Relaxed structures from a DFT study of a regular Zn-O bond near the interface of amorphous Al2O3 on amorphous InGa3Zn2O8

They can include metastable forms and reference structures, such as a clean host or a free molecule. Learned potentials proposed many of the starting structures, and made any amorphous part.

A reaction's end (Al52Ga30H2In10O158Zn20), relaxed in r2SCAN:
272
Lattice="11 0 0 0 11 0 0 0 25.3497" pbc="T T T"
Ga 8.359 3.904 0.233
O 7.866 9.373 0.228
O 0.279 9.905 0.284
In 2.506 3.902 0.437
Zn 7.57 0.326 0.712
Zn 3.598 0.675 0.678
O 5.613 7.197 0.749
Ga 9.585 9.083 0.931
Ga 5.536 5.231 0.955
Ga 3.43 7.343 0.999
O 5.787 3.183 1.207
O 3.68 5.471 1.153
O 8.948 5.46 1.158
In 10.981 6.187 1.248
O 1.509 7.726 1.191
O 8.967 2.816 1.615
O 2.987 2.287 1.673
Zn 10.914 2.864 1.699
O 3.294 10.099 1.722
O 0.358 0.984 1.764
Zn 1.443 9.705 1.899
O 8.986 10.548 2.139
O 6.273 0.335 2.173
O 0.789 4.455 2.317
O 9.868 7.79 2.332
Ga 6.038 2.078 2.612
O 6.009 5.495 2.792
Zn 8.305 6.391 2.776
O 3.924 7.819 2.775
O 7.262 7.987 3.112
Ga 10.293 0.368 3.163
Zn 8.679 3.659 3.285
Ga 5.62 7.276 3.303
Ga 3.854 9.85 3.444
Ga 2.823 2 3.453
In 7.292 10.004 3.471
O 0.386 9.825 3.602
O 7.276 2.42 3.946
O 4.65 2.522 3.859
Zn 4.785 4.557 3.901
O 0.967 6.712 3.859
Ga 10.725 8.061 3.96
O 2.866 0.332 4.124
Ga 1.275 4.806 4.067
O 10.014 1.85 4.279
O 8.719 5.223 4.309
Zn 2.812 7.126 4.332
O 5.422 9.769 4.395
O 1.754 2.936 4.573
O 3.117 5.195 4.666
O 8.673 10.662 4.931
O 2.96 8.906 5.044
O 5.148 7.213 5.137
Zn 1.611 10.335 5.131
Ga 8.324 1.505 5.218
Ga 5.503 2.426 5.554
O 5.913 4.238 5.613
O 10.072 7.992 5.645
O 0.54 4.7 5.816
Zn 10.711 2.916 5.857
Ga 4.635 8.846 5.969
O 6.669 1.128 6.126
In 7.821 4.974 6.226
Zn 4.824 5.844 6.388
O 8.774 2.849 6.498
In 2.459 3.851 6.513
Zn 10.78 6.321 6.614
O 4.052 2.408 6.718
In 9.141 9.553 6.696
O 0.589 10.292 6.709
O 4.563 10.432 7.004
O 7.112 9.138 7.217
O 0.966 2.472 7.441
Ga 6.343 10.792 7.405
O 9.222 5.713 7.481
O 1.382 7.046 7.474
O 6.337 6.004 7.614
O 3.668 5.069 7.73
Zn 1.516 0.607 7.75
O 4.251 8.033 7.778
Ga 0.883 8.736 7.78
O 8.847 0.24 8.076
Ga 4.45 1.894 8.43
In 8.051 2.214 8.481
O 10.137 8.836 8.466
O 6.133 1.153 8.706
Zn 2.941 6.7 8.674
Ga 3.886 9.758 8.678
In 6.22 7.79 8.777
O 3.149 0.713 8.878
Ga 5.466 4.804 8.916
O 2.061 9.47 8.942
O 7.152 3.997 9.036
Ga 0.381 2.746 9.213
Zn 8.828 5.151 9.268
O 9.663 3.225 9.541
O 4.514 3.265 9.646
O 5.524 9.682 9.634
O 0.262 0.869 9.686
O 1.64 3.93 9.849
Ga 9.595 10.938 9.78
O 4.92 6.273 9.93
O 7.863 7.192 9.941
Ga 9.571 7.873 9.927
O 10.29 6.241 10.242
Zn 1.92 0.027 10.346
Zn 6.303 0.252 10.571
O 8.22 1.011 10.563
O 2.356 6.903 10.721
Ga 3.111 3.291 10.825
O 9.819 9.472 10.964
In 0.867 5.398 11.238
O 3.028 9.818 11.325
O 2.434 1.712 11.519
In 9.147 2.631 11.665
Zn 7.602 6.304 11.712
Ga 4.238 6.426 11.677
O 5.301 1.079 12.032
O 3.522 4.65 12.016
Ga 2.192 8.357 11.956
O 10.928 3.647 12.089
O 8.06 4.447 12.085
O 5.908 6.995 12.358
Zn 3.695 0.169 12.539
H 9.671 5.752 12.708
O 10.278 1.07 12.787
Ga 1.069 1.47 12.802
Ga 9.791 9.135 12.819
O 8.334 7.993 12.864
O 0.57 8.283 12.948
H 9.604 6.435 12.985
O 3.421 7.508 13.067
Ga 6.166 1.88 13.408
O 0.976 5.583 13.369
Ga 6.601 8.32 13.487
O 1.968 10.989 13.506
O 8.019 2.126 13.609
O 5.966 3.687 13.715
Al 7.807 4.103 13.813
Zn 4.096 4.185 13.758
O 6.445 10.111 13.772
Al 0.192 4.071 13.858
O 1.356 2.742 14.03
Al 0.772 7.054 14.271
O 9.714 10.046 14.414
Ga 9.43 0.968 14.566
O 9.537 4.051 14.564
O 7.492 5.634 14.762
Al 3.741 7.536 14.879
O 4.19 5.734 15.03
O 5.496 1.397 15.126
O 5.774 7.645 15.094
O 3.412 9.336 15.144
O 10.333 7.282 15.243
Al 2.039 10.477 15.169
Al 6.445 10.882 15.328
O 2.089 6.885 15.387
O 3.292 3.458 15.508
Al 5.878 5.817 15.616
Al 8.779 6.504 15.71
Al 1.506 2.521 15.811
O 0.824 4.299 15.847
O 8.059 0.391 15.893
O 10.546 1.918 15.868
Al 2.527 5.162 15.856
Al 9.982 9 15.89
O 0.694 9.664 16.045
O 2.325 0.967 16.05
O 8.316 8.234 16.091
Al 4.803 2.74 16.166
Al 9.854 3.591 16.361
O 5.842 4.162 16.489
O 5.775 9.827 16.543
Al 6.642 8.242 16.733
Al 4.113 9.378 16.791
O 8.15 2.894 16.938
O 9.043 5.205 16.914
O 4.118 7.66 17.04
O 6.752 6.401 17.162
Al 7.373 4.443 17.357
Al 8.042 1.231 17.462
O 2.643 5.303 17.608
O 4.38 1.978 17.664
O 2.94 10.219 17.672
O 1.619 2.593 17.765
Al 1.184 9.638 17.789
Al 2.755 1.051 17.921
Al 2.929 6.979 18.147
O 10.284 9.137 18.147
O 10.397 3.495 18.188
O 1.482 7.974 18.247
O 6.616 0.646 18.328
Al 1.276 4.352 18.362
O 9.439 0.839 18.478
Al -0.001 1.83 18.534
O 6.94 8.564 18.464
O 0.975 0.244 18.584
O 0.208 5.751 18.598
Al 7.337 6.859 18.927
Al 9.55 5.078 18.956
Al 10.835 7.461 18.968
O 7.598 4.799 19.078
O 9.081 6.883 19.088
Al 5.217 1.587 19.21
Al 6.465 10.091 19.38
Al 9.54 10.275 19.354
O 4.809 9.376 19.642
O 3.477 0.968 19.674
O 3.541 6.809 19.777
O 6.049 2.934 20.133
O 1.972 4.259 20.081
O 6.045 6.46 20.082
O 0.553 1.928 20.249
O 8.043 10.105 20.233
Al 1.072 0.179 20.48
Al 6.232 4.721 20.525
O 5.793 0.485 20.621
Al 4.989 7.85 20.629
O 2.189 9.766 20.595
O 9.871 4.716 20.68
O 0.268 7.517 20.69
Al 3.869 10.499 20.674
Al 3.026 5.512 20.831
O 10.523 10.358 20.784
Al 1.391 3.046 21.259
O 4.456 4.622 21.398
Al 6.652 1.835 21.484
Al 0.126 5.846 21.545
Al 1.813 8.17 21.538
O 6.331 8.597 21.614
O 1.883 6.264 21.938
O 3.677 8.207 21.884
Al 7.693 9.581 21.894
O 8.334 2.357 21.974
O 7.269 4.896 22.033
Al 8.956 4.225 22.15
O 1.095 0.431 22.278
O 2.773 2.465 22.263
O 0.493 3.992 22.406
O 4.002 10.941 22.486
Al 10.712 10.197 22.598
Al 4.213 3.413 22.674
O 9.183 9.068 22.722
O 5.705 2.476 22.849
O 9.857 6.045 22.775
O 7.187 0.111 22.853
O 0.905 8.851 23.042
Al 2.571 0.837 23.051
Al 8.524 1.37 23.464
Al 6.651 5.776 23.451
O 5.075 6.396 23.454
Al 4.288 7.919 23.485
Al 5.461 10.809 23.53
Al 9.318 7.486 23.556
O 10.026 0.487 23.883
O 9.316 3.774 23.947
Al 0.082 3.976 24.082
O 7.65 7.12 24.052
O 5.456 9.15 24.154
O 4.101 3.501 24.435
O 2.958 8.027 24.639
O 2.152 0.562 24.704
Al 5.756 2.603 24.772
O 6.692 4.586 24.832
Al 1.129 8.4 24.784
O 5.167 0.874 24.901
O 7.581 1.922 24.871
O 0.968 5.177 25.001
O 10.34 7.71 24.993
O 0.553 2.605 25.095
Al 6.648 8.202 25.08
Al 0.444 0.76 25.24

A reaction's end (Al52Ga30H2In10O158Zn20), relaxed in r2SCAN:
272
Lattice="11 0 0 0 11 0 0 0 25.3497" pbc="T T T"
Ga 8.354 3.897 0.222
O 7.859 9.378 0.215
O 0.275 9.906 0.279
In 2.497 3.901 0.443
Zn 7.568 0.334 0.709
Zn 3.596 0.665 0.683
O 5.589 7.192 0.71
Ga 9.58 9.089 0.916
Ga 5.525 5.231 0.959
Ga 3.434 7.346 1
O 8.955 5.456 1.125
O 5.781 3.19 1.207
O 3.67 5.47 1.153
In 10.985 6.189 1.245
O 1.51 7.731 1.188
O 8.976 2.803 1.59
O 2.985 2.279 1.666
Zn 10.918 2.856 1.698
O 3.299 10.074 1.709
O 0.358 0.978 1.769
Zn 1.44 9.716 1.895
O 8.982 10.555 2.117
O 6.263 0.343 2.165
O 0.798 4.448 2.299
O 9.855 7.792 2.307
Ga 6.027 2.085 2.614
Zn 8.291 6.39 2.731
O 5.993 5.501 2.792
O 3.924 7.803 2.783
O 7.249 7.984 3.072
Ga 10.277 0.366 3.166
Zn 8.697 3.641 3.261
Ga 5.616 7.276 3.339
Ga 2.815 1.995 3.446
Ga 3.856 9.832 3.436
In 7.282 9.999 3.443
O 0.38 9.824 3.59
O 0.944 6.705 3.822
O 7.273 2.439 3.93
O 4.636 2.525 3.854
Zn 4.762 4.565 3.901
Ga 10.711 8.063 3.933
O 2.874 0.322 4.104
Ga 1.264 4.799 4.056
O 10.001 1.864 4.265
O 8.707 5.222 4.252
Zn 2.776 7.127 4.328
O 5.426 9.734 4.38
O 1.752 2.937 4.562
O 3.097 5.207 4.668
O 8.671 10.671 4.884
O 2.967 8.896 5.036
Zn 1.621 10.33 5.115
Ga 8.302 1.506 5.201
O 5.175 7.193 5.167
Ga 5.465 2.421 5.557
O 5.861 4.237 5.61
O 10.043 7.997 5.605
O 0.517 4.702 5.793
Zn 10.687 2.924 5.855
Ga 4.64 8.825 5.975
O 6.636 1.111 6.08
In 7.769 4.964 6.14
Zn 4.768 5.859 6.437
O 8.744 2.853 6.476
In 2.44 3.874 6.513
Zn 10.755 6.329 6.588
In 9.1 9.535 6.645
O 4.027 2.418 6.729
O 0.596 10.313 6.682
O 4.547 10.413 6.992
O 7.077 9.127 7.172
O 0.972 2.497 7.419
O 9.154 5.732 7.363
O 1.362 7.085 7.38
Ga 6.326 10.79 7.381
O 6.306 5.969 7.634
Zn 1.529 0.625 7.719
O 3.601 5.097 7.768
O 4.246 8.002 7.795
Ga 0.86 8.762 7.75
O 8.831 0.239 7.982
Ga 4.439 1.897 8.439
O 10.105 8.882 8.442
In 8.061 2.196 8.466
O 6.129 1.158 8.68
Zn 2.83 6.716 8.698
Ga 3.881 9.735 8.673
In 6.235 7.78 8.771
O 3.154 0.694 8.864
Ga 5.487 4.803 8.95
O 2.058 9.432 8.933
O 7.166 3.976 9.06
Zn 8.819 5.125 9.139
Ga 0.398 2.725 9.198
O 9.677 3.187 9.517
O 0.302 0.829 9.562
O 4.514 3.28 9.642
O 5.535 9.673 9.611
Ga 9.656 10.834 9.641
O 1.63 3.911 9.894
O 10.37 6.18 9.883
O 7.887 7.181 9.906
Ga 9.607 7.834 9.926
O 4.999 6.272 10.005
Zn 1.921 0.008 10.326
Zn 6.335 0.227 10.531
O 8.258 0.905 10.482
O 2.212 6.869 10.673
Ga 3.135 3.341 10.852
O 9.925 9.435 10.894
In 0.703 5.373 11.174
O 3.052 9.816 11.296
O 2.511 1.725 11.516
In 9.162 2.452 11.633
Zn 7.806 6.114 11.645
Ga 4.497 6.393 11.77
Ga 2.252 8.303 11.879
O 5.388 1.053 12.03
O 10.925 3.463 12.094
O 8.063 4.216 12.082
O 3.665 4.656 12.06
H 9.283 6.587 12.221
O 6.194 6.99 12.407
Zn 3.754 0.162 12.502
O 10.458 0.664 12.454
Ga 1.115 1.435 12.748
H 8.818 7.708 12.696
Ga 10.13 9.747 12.775
O 3.587 7.525 12.973
O 0.68 8.443 12.978
O 8.503 8.591 13.069
O 0.676 5.622 13.264
O 2.073 0.017 13.523
Ga 6.268 1.738 13.46
Ga 6.672 8.407 13.539
O 8.158 1.906 13.642
O 6.084 3.561 13.788
Al 0.13 4.033 13.837
Zn 4.233 4.125 13.778
Al 7.842 4.099 13.824
O 6.373 10.178 13.875
O 1.237 2.656 14.057
Al 0.699 7.102 14.191
O 9.506 3.982 14.597
O 9.848 10.225 14.59
O 7.524 5.65 14.765
Al 3.762 7.521 14.816
Ga 9.322 0.977 14.87
O 4.246 5.729 14.992
O 5.818 7.672 15.114
O 5.489 1.403 15.189
O 2.098 6.821 15.2
O 3.44 9.298 15.151
Al 2.081 10.46 15.169
O 10.335 7.303 15.263
O 3.294 3.452 15.475
Al 6.375 10.888 15.458
Al 5.908 5.851 15.632
Al 8.788 6.534 15.746
Al 1.506 2.512 15.821
O 0.819 4.295 15.798
Al 2.524 5.154 15.81
Al 10.033 9.014 15.944
O 10.525 1.922 16.002
O 7.976 0.367 16.067
O 2.319 0.956 16.071
O 8.339 8.267 16.125
O 0.781 9.598 16.067
Al 4.801 2.761 16.198
Al 9.856 3.614 16.404
O 5.836 4.193 16.514
O 5.746 9.796 16.641
Al 6.679 8.256 16.781
Al 4.093 9.311 16.818
O 9.048 5.214 16.93
O 8.135 2.9 16.991
O 4.088 7.594 17.03
O 6.782 6.416 17.179
Al 7.368 4.461 17.381
Al 7.99 1.264 17.595
O 2.616 5.295 17.567
O 4.361 2.007 17.697
O 2.958 10.211 17.688
O 1.618 2.603 17.761
Al 1.217 9.63 17.807
Al 2.751 1.045 17.927
O 10.29 9.144 18.138
O 10.404 3.512 18.212
Al 2.919 6.943 18.162
O 1.49 7.962 18.27
O 6.564 0.646 18.398
Al 1.278 4.349 18.376
O 9.429 0.857 18.529
Al 10.997 1.831 18.52
O 6.955 8.556 18.518
O 0.975 0.245 18.576
O 0.216 5.755 18.611
Al 9.559 5.083 18.98
Al 7.346 6.853 18.971
Al 10.843 7.461 18.986
O 7.602 4.808 19.101
O 9.091 6.886 19.109
Al 5.179 1.583 19.251
Al 6.442 10.069 19.444
Al 9.541 10.275 19.363
O 4.778 9.361 19.637
O 3.448 0.96 19.692
O 3.544 6.781 19.782
O 1.98 4.256 20.084
O 6.04 6.449 20.104
O 0.556 1.93 20.239
O 6.05 2.918 20.152
O 8.047 10.147 20.251
Al 1.073 0.184 20.478
Al 6.221 4.707 20.546
Al 4.979 7.841 20.629
O 2.175 9.76 20.595
O 5.747 0.467 20.666
O 9.876 4.712 20.695
O 0.265 7.51 20.708
Al 3.857 10.484 20.691
O 10.532 10.346 20.784
Al 3.027 5.504 20.853
Al 1.393 3.038 21.259
O 4.454 4.604 21.404
Al 6.647 1.81 21.506
Al 1.806 8.172 21.547
Al 0.13 5.836 21.568
O 6.339 8.634 21.559
O 3.674 8.215 21.88
Al 7.7 9.6 21.906
O 8.33 2.355 21.967
O 7.268 4.89 22.041
O 1.887 6.266 21.951
Al 8.946 4.214 22.15
O 1.087 0.442 22.275
O 2.772 2.458 22.266
O 0.509 3.996 22.408
O 3.98 10.928 22.504
Al 10.713 10.202 22.6
Al 4.209 3.404 22.684
O 9.184 9.069 22.725
O 9.854 6.033 22.791
O 7.185 0.127 22.856
O 5.7 2.47 22.86
O 0.907 8.859 23.045
Al 2.559 0.835 23.06
O 5.074 6.402 23.404
Al 8.535 1.397 23.473
Al 6.646 5.777 23.453
Al 4.281 7.919 23.483
Al 5.452 10.816 23.53
Al 9.316 7.484 23.557
O 10.024 0.493 23.885
O 9.318 3.738 23.934
O 7.643 7.127 24.04
Al 0.082 3.972 24.081
O 5.461 9.149 24.13
O 4.095 3.502 24.441
O 2.955 8.024 24.635
O 2.146 0.556 24.711
Al 5.747 2.603 24.78
O 6.686 4.591 24.831
Al 1.129 8.403 24.786
O 5.162 0.873 24.906
O 7.571 1.931 24.871
O 0.963 5.178 24.995
O 10.341 7.714 24.986
O 0.557 2.603 25.092
Al 6.642 8.207 25.072
Al 0.441 0.759 25.246

A reaction's end (Al52Ga30H2In10O158Zn20), relaxed in HSE06:
272
Lattice="11 0 0 0 11 0 0 0 25.3497" pbc="T T T"
Ga 8.369 3.942 0.224
O 7.869 9.361 0.222
O 0.277 9.905 0.277
In 2.527 3.901 0.405
Zn 7.543 0.303 0.694
Zn 3.587 0.685 0.67
O 5.612 7.198 0.707
Ga 5.54 5.24 0.938
Ga 9.586 9.081 0.926
Ga 3.445 7.341 0.972
O 3.686 5.472 1.112
O 8.955 5.494 1.141
O 5.793 3.182 1.195
In 10.984 6.193 1.232
O 1.517 7.721 1.167
O 8.977 2.86 1.599
O 0.344 0.997 1.736
O 2.973 2.308 1.668
Zn 10.925 2.882 1.661
O 3.286 10.125 1.74
Zn 1.444 9.695 1.884
O 8.987 10.538 2.142
O 6.287 0.343 2.184
O 0.751 4.482 2.332
O 9.885 7.796 2.327
Ga 6.053 2.087 2.606
O 3.937 7.825 2.74
O 5.995 5.511 2.769
Zn 8.314 6.407 2.773
Ga 10.296 0.382 3.133
O 7.257 7.999 3.094
Zn 8.677 3.66 3.286
Ga 5.62 7.289 3.295
Ga 3.86 9.879 3.449
Ga 2.834 2.018 3.45
In 7.297 10.005 3.468
O 0.385 9.841 3.59
O 4.663 2.533 3.849
O 7.285 2.419 3.941
Zn 4.793 4.568 3.898
O 0.971 6.734 3.874
Ga 10.729 8.079 3.958
O 2.878 0.358 4.133
Ga 1.276 4.826 4.066
O 10.012 1.829 4.285
O 8.69 5.229 4.306
Zn 2.825 7.136 4.289
O 5.429 9.759 4.382
O 1.768 2.957 4.566
O 3.119 5.206 4.651
O 2.97 8.918 5.011
O 8.633 10.657 4.955
O 5.138 7.213 5.122
Zn 1.614 10.334 5.115
Ga 8.319 1.501 5.218
Ga 5.495 2.438 5.552
O 5.917 4.243 5.608
O 10.065 8.018 5.636
O 0.543 4.707 5.808
Zn 10.701 2.929 5.864
Ga 4.63 8.844 5.952
O 6.657 1.146 6.127
In 7.815 4.97 6.219
Zn 4.827 5.853 6.392
O 8.768 2.843 6.497
In 2.456 3.858 6.497
Zn 10.777 6.336 6.605
O 4.053 2.424 6.72
In 9.128 9.554 6.706
O 0.626 10.296 6.717
O 4.564 10.425 6.989
O 7.115 9.154 7.243
Ga 6.334 10.801 7.39
O 0.967 2.499 7.452
O 9.216 5.701 7.459
O 1.361 7.063 7.495
O 6.331 6.005 7.621
O 3.652 5.07 7.715
Zn 1.502 0.634 7.759
O 4.255 8.032 7.758
Ga 0.885 8.756 7.8
O 8.86 0.251 8.086
Ga 4.447 1.899 8.428
In 8.051 2.212 8.485
O 10.132 8.837 8.46
O 6.129 1.151 8.702
Zn 2.931 6.7 8.668
Ga 3.888 9.756 8.657
In 6.207 7.793 8.777
O 3.153 0.71 8.863
Ga 5.46 4.808 8.92
O 7.14 3.988 9.018
O 2.079 9.456 8.963
Ga 0.377 2.753 9.225
Zn 8.825 5.148 9.247
O 9.657 3.22 9.544
O 4.491 3.271 9.637
O 5.505 9.677 9.631
O 0.271 0.872 9.68
Ga 9.599 10.956 9.791
O 1.622 3.93 9.889
O 4.907 6.275 9.929
O 7.847 7.197 9.935
Ga 9.549 7.88 9.916
Zn 1.946 0.034 10.348
O 10.267 6.253 10.252
Zn 6.293 0.255 10.57
O 8.225 1.024 10.568
O 2.345 6.884 10.747
Ga 3.105 3.295 10.84
O 9.799 9.474 10.959
In 0.831 5.405 11.245
O 3 9.813 11.367
O 2.432 1.712 11.534
In 9.142 2.636 11.679
Zn 7.595 6.309 11.719
Ga 4.232 6.416 11.683
O 3.559 4.636 12.027
Ga 2.191 8.336 11.976
O 5.312 1.06 12.061
O 10.899 3.668 12.099
O 8.045 4.439 12.101
O 5.898 7 12.36
Zn 3.703 0.145 12.569
H 9.654 5.735 12.732
O 10.291 1.089 12.798
Ga 1.084 1.458 12.833
Ga 9.785 9.114 12.809
O 8.324 7.988 12.868
H 9.59 6.422 13.005
O 0.56 8.268 12.952
O 3.418 7.492 13.085
Ga 6.176 1.866 13.432
O 0.966 5.575 13.367
Ga 6.593 8.309 13.502
O 1.979 10.995 13.55
O 8.025 2.116 13.614
O 5.976 3.667 13.749
Al 7.805 4.098 13.827
Zn 4.115 4.189 13.776
O 6.437 10.096 13.801
Al 0.18 4.068 13.862
O 1.352 2.752 14.038
Al 0.767 7.039 14.273
O 9.709 10.044 14.391
Ga 9.429 0.972 14.565
O 9.532 4.05 14.579
O 7.489 5.625 14.782
Al 3.732 7.523 14.9
O 5.502 1.387 15.145
O 4.192 5.728 15.053
O 5.78 7.634 15.111
O 10.321 7.274 15.232
O 3.406 9.322 15.161
Al 2.039 10.469 15.208
O 2.08 6.865 15.39
Al 6.445 10.871 15.351
O 3.295 3.453 15.518
Al 5.879 5.812 15.638
Al 8.773 6.496 15.728
Al 1.498 2.523 15.821
Al 9.978 8.992 15.845
O 8.062 0.386 15.899
O 10.542 1.919 15.867
O 0.822 4.294 15.861
Al 2.525 5.149 15.868
O 2.312 0.971 16.067
O 8.325 8.232 16.104
O 0.672 9.658 16.058
Al 4.804 2.736 16.181
Al 9.857 3.584 16.37
O 5.843 4.158 16.511
O 5.771 9.812 16.56
Al 6.649 8.235 16.745
Al 4.109 9.361 16.808
O 8.155 2.889 16.949
O 9.047 5.198 16.927
O 4.106 7.643 17.04
O 6.764 6.397 17.17
Al 7.38 4.436 17.364
Al 8.047 1.225 17.468
O 2.634 5.295 17.616
O 4.378 1.967 17.673
O 2.918 10.21 17.656
O 1.615 2.59 17.775
Al 1.163 9.627 17.806
Al 2.75 1.043 17.926
O 10.402 3.494 18.196
Al 2.92 6.968 18.15
O 10.301 9.132 18.2
O 6.623 0.637 18.334
O 1.48 7.964 18.255
Al 1.268 4.347 18.367
O 9.448 0.84 18.479
Al 0.005 1.83 18.541
O 6.936 8.548 18.477
O 0.975 0.242 18.594
O 0.208 5.748 18.617
Al 7.34 6.847 18.936
Al 9.552 5.076 18.964
Al 10.833 7.459 18.985
O 7.598 4.793 19.084
O 9.081 6.873 19.096
Al 5.221 1.569 19.212
Al 6.466 10.077 19.395
Al 9.553 10.285 19.364
O 4.798 9.374 19.622
O 3.48 0.95 19.672
O 3.551 6.8 19.772
O 6.05 2.922 20.136
O 1.977 4.26 20.083
O 6.049 6.45 20.09
O 8.053 10.112 20.227
O 0.562 1.928 20.253
Al 1.073 0.18 20.485
Al 6.233 4.71 20.526
O 5.798 0.475 20.621
Al 4.991 7.848 20.612
O 2.178 9.761 20.596
O 9.871 4.71 20.687
O 0.266 7.51 20.703
Al 3.86 10.479 20.67
Al 3.033 5.509 20.83
O 10.521 10.374 20.798
Al 1.401 3.047 21.256
O 4.458 4.61 21.396
Al 6.661 1.824 21.479
Al 0.134 5.835 21.544
Al 1.81 8.166 21.536
O 6.333 8.624 21.57
O 1.892 6.267 21.931
O 3.68 8.219 21.867
Al 7.7 9.588 21.884
O 8.335 2.358 21.974
O 7.269 4.889 22.033
Al 8.953 4.223 22.148
O 1.099 0.43 22.279
O 2.777 2.46 22.261
O 0.509 4.001 22.4
O 4.001 10.94 22.477
Al 10.714 10.2 22.599
Al 4.225 3.395 22.662
O 9.184 9.069 22.715
O 7.195 0.114 22.841
O 5.71 2.454 22.845
O 9.869 6.04 22.778
Al 2.573 0.833 23.044
O 0.904 8.851 23.039
Al 6.652 5.782 23.439
O 5.086 6.417 23.422
Al 8.526 1.374 23.461
Al 9.33 7.487 23.543
Al 4.295 7.935 23.467
Al 5.465 10.822 23.508
O 10.026 0.489 23.875
O 9.321 3.772 23.941
O 7.657 7.125 24.024
Al 0.086 3.977 24.069
O 5.471 9.159 24.125
O 4.115 3.491 24.42
O 2.968 8.042 24.625
O 2.151 0.561 24.694
Al 5.767 2.589 24.767
O 6.699 4.601 24.828
Al 1.132 8.405 24.776
O 5.169 0.865 24.896
O 7.581 1.909 24.865
O 0.973 5.157 25.009
O 10.345 7.716 24.984
Al 6.652 8.201 25.049
O 0.561 2.603 25.07
Al 0.443 0.761 25.222
